Relaxed structures from a DFT study of interstitial H in amorphous In-Ga-Zn oxide (In:Ga:Zn = 2:2:1)

They can include metastable forms and reference structures, such as a clean host or a free molecule. Learned potentials proposed many of the starting structures, and made any amorphous part.

A periodic cell (Ga28In28O98Zn14), relaxed in r2SCAN:
168
Lattice="12.8194 0 0 0 12.8194 0 0 0 12.8194" pbc="T T T"
Zn 6.378 4.097 0.02
Zn 3.705 11.797 0.132
O 11.132 2.187 0.341
Ga 11.725 5.294 0.331
O 5.216 2.538 0.437
O 12.343 9.166 0.58
O 0.369 6.558 0.712
O 3.533 9.901 0.692
O 10.617 6.843 0.833
O 5.429 12.657 0.784
O 7.891 7.447 0.94
Zn 9.417 8.701 0.861
In 1.437 9.936 0.876
In 0.223 0.199 0.961
Ga 6.626 11.238 1.146
O 7.909 3.864 1.248
O 2.502 4.073 1.24
In 2.416 6.212 1.323
O 11.43 11.764 1.354
In 8.968 5.66 1.577
O 2.022 11.919 1.571
Ga 11.89 7.775 1.755
In 8.79 0.508 1.914
O 3.215 1.583 1.908
O 11.68 4.44 2.001
O 8.263 11.387 1.982
Ga 5.165 1.276 2.101
Ga 11.518 2.588 2.182
O 4.88 7.559 2.219
O 2.111 8.345 2.239
O 5.854 10.032 2.198
Zn 6.719 8.234 2.342
Ga 4.121 9.229 2.341
O 6.985 1.398 2.525
O 0.181 1.527 2.532
O 10.466 8.909 2.494
Ga 2.752 0.056 2.94
O 9.982 1.75 2.885
Ga 3.116 3.471 2.864
Zn 11.256 10.684 2.935
In 7.052 3.373 3.171
O 4.932 2.987 3.344
O 3.262 5.49 3.267
O 6.943 5.522 3.37
O 12.508 7.248 3.427
O 4.519 0.034 3.502
O 9.693 6.031 3.52
Zn 5.155 6.211 3.573
O 0.294 10.19 3.745
Ga 1.016 8.506 3.754
O 7.773 8.782 3.898
Zn 8.155 10.711 3.851
In 11.859 5.225 4.008
O 3.806 10.021 4.065
O 11.724 3.034 4.299
In 9.775 8.053 4.275
O 2.444 2.671 4.418
O 10.028 10.808 4.427
O 1.794 12.724 4.462
In 0.468 1.597 4.649
O 8.513 3.692 4.61
O 6.788 11.742 4.704
Ga 8.145 5.531 4.893
Ga 2.476 6.066 4.857
Ga 4.983 11.36 4.887
In 9.909 2.231 4.95
O 2.157 7.876 5.042
In 4.529 1.834 5.13
O 0.939 5.117 5.075
Ga 0.735 11.367 5.142
O 5.175 7.311 5.219
O 12.154 12.624 5.29
Ga 3.933 8.707 5.472
O 6.605 1.874 5.583
O 9.187 0.402 5.677
O 8.601 7.052 5.833
Ga 10.523 11.934 5.796
Ga 7.31 0.2 5.887
O 10.965 5.26 5.867
O 11.031 8.448 5.913
In 6.956 8.469 5.914
O 3.529 5.258 6.139
O 4.496 12.749 6.066
O 6.852 4.938 6.229
O 5.259 9.877 6.227
In 2.049 3.747 6.335
O 1.302 10.24 6.51
Zn 7.58 3.242 6.639
O 0.288 2.606 6.651
O 8.277 9.919 6.703
Zn 11.544 3.751 6.886
O 3.491 2.371 6.977
O 9.758 2.905 6.994
In 5.264 5.881 7.116
Ga 9.966 9.4 7.104
In 10.992 6.767 7.185
O 3.344 8.234 7.212
O 1.643 0.044 7.258
O 10.902 10.963 7.337
Ga 3.445 0.442 7.449
Ga 1.538 8.53 7.389
O 7.084 12.546 7.642
O 0.36 7.152 7.707
O 6.337 7.582 7.824
Zn 0.315 1.221 8.068
Ga 1.793 11.2 8.129
Zn 7.8 10.856 8.336
O 11.345 0.703 8.437
O 1.968 4.594 8.446
O 9.796 8.01 8.399
In 4.762 9.144 8.435
O 7.371 2.623 8.523
O 3.644 11.398 8.526
O 11.632 5.06 8.557
Ga 0.537 5.608 8.645
In 9.747 1.936 8.803
Zn 7.885 7.081 8.901
Ga 6.995 0.872 9.036
O 1.606 9.492 8.972
O 3.818 1.099 9.13
O 5.461 4.867 9.092
In 2.852 2.893 9.329
O 6.355 10.078 9.337
O 8.53 5.25 9.396
In 11.242 11.684 9.357
O 9.271 10.677 9.646
O 0.758 11.831 9.623
Ga 7.089 4.115 9.678
O 0.932 2.02 9.796
O 8.61 0.602 9.895
O 4.189 7.684 9.93
Ga 4.166 12.362 10.133
O 5.937 0.202 10.374
In 10.439 5.245 10.434
O 10.41 3.001 10.461
In 10.013 8.764 10.468
O 11.834 9.907 10.51
Ga 0.836 10.137 10.556
In 4.347 5.704 10.75
O 8.186 7.756 10.736
O 11.354 7.133 10.756
Zn 1.403 0.318 10.93
O 3.484 3.746 11.075
Ga 6.109 10.169 11.109
O 4.316 10.763 11.156
O 7.251 3.086 11.277
In 12.342 2.632 11.37
In 8.955 11.943 11.402
O 10.99 12.35 11.414
O 12.423 4.691 11.529
O 3.266 0.386 11.65
O 1.572 8.852 11.685
In 3.695 8.58 11.758
O 6.187 5.701 11.854
Zn 0.017 7.637 11.86
In 6.354 1.198 12.113
Ga 7.027 7.317 12.069
O 5.821 8.685 12.151
O 7.18 11.171 12.181
O 0.626 11.356 12.228
In 9.236 2.829 12.327
O 9.813 9.943 12.329
O 1.019 1.603 12.446
O 3.338 6.609 12.376
O 9.836 4.828 12.479
Ga 11.516 10.809 12.475
O 8.379 0.891 12.708
In 3.018 2.484 12.73
